Relaxed crystal structures

LiInSe2 (I41/amd), relaxed in r2SCAN:
{"group": "I4_1/amd", "origin": 1, "cell": {"a": 5.613, "c": 11.182}, "sites": [["In", "4a", 0, 0, 0], ["Li", "4b", 0, 0, 0.5], ["Se", "8e", 0, 0, 0.2377]]}
